Relaxed crystal structures

Mg5TaN4 (P2/c), relaxed in PBEsol:
{"group": "P2/c", "cell": {"a": 7.62, "b": 6.228, "c": 5.37, "beta": 89.94}, "sites": [["Ta", "2e", 0, 0.1419, 0.25], ["Mg", "2e", 0, 0.6247, 0.25], ["Mg", "4g", 0.3166, 0.1255, 0.9088], ["Mg", "4g", 0.3129, 0.6184, 0.9277], ["N", "4g", 0.1568, 0.1177, 0.5744], ["N", "4g", 0.1637, 0.6371, 0.5948]]}
